Relaxed crystal structures

Cu4Fe2O5 (I-42d), relaxed in r2SCAN+U:
{"group": "I-42d", "cell": {"a": 4.534, "c": 30.443}, "sites": [["Fe", "8d", 0.7703, 0.25, 0.125], ["Cu", "16e", 0.2505, 0.114, 0.0458], ["O", "4a", 0, 0, 0], ["O", "8c", 0, 0, 0.1593], ["O", "8c", 0, 0, 0.6563]]}

Cu2TcO3 (P63/mcm), relaxed in r2SCAN+U:
{"group": "P6_3/mcm", "cell": {"a": 5.372, "c": 11.677}, "sites": [["Tc", "4d", "1/3", "2/3", 0], ["Cu", "2b", 0, 0, 0], ["Cu", "6g", 0.368, 0, 0.25], ["O", "12k", 0.3605, 0, 0.0917]]}

CuTcO3 (Cc), relaxed in r2SCAN+U:
{"group": "Cc", "cell": {"a": 9.065, "b": 5.027, "c": 5.658, "beta": 125.3}, "sites": [["Cu", "4a", 0, 0.2414, 0], ["Tc", "4a", 0.2039, 0.2488, 0.6107], ["O", "4a", 0.1205, 0.0444, 0.8153], ["O", "4a", 0.2609, 0.4264, 0.3466], ["O", "4a", 0.4496, 0.0985, 0.8523]]}

CuInO3 (R3c), relaxed in r2SCAN+U:
{"group": "R3c", "cell": {"a": 5.236, "c": 13.683}, "sites": [["Cu", "6a", 0, 0, 0], ["In", "6a", 0, 0, 0.287], ["O", "18b", 0.0586, 0.3506, 0.0723]]}

PrCuO3 (R-3c), relaxed in HSE06:
{"group": "R-3c", "cell": {"a": 5.482, "c": 12.984}, "sites": [["Pr", "6a", 0, 0, 0.25], ["Cu", "6b", 0, 0, 0], ["O", "18e", 0.5633, 0, 0.25]]}

PrCuO3 (Pnma), no spin, relaxed in r2SCAN+U:
{"group": "Pnma", "cell": {"a": 6.475, "b": 7.203, "c": 5.373}, "sites": [["Pr", "4c", 0.1037, 0.25, 0.4736], ["Cu", "4a", 0, 0, 0], ["O", "4c", 0.4721, 0.25, 0.6003], ["O", "8d", 0.1556, 0.544, 0.7202]]}
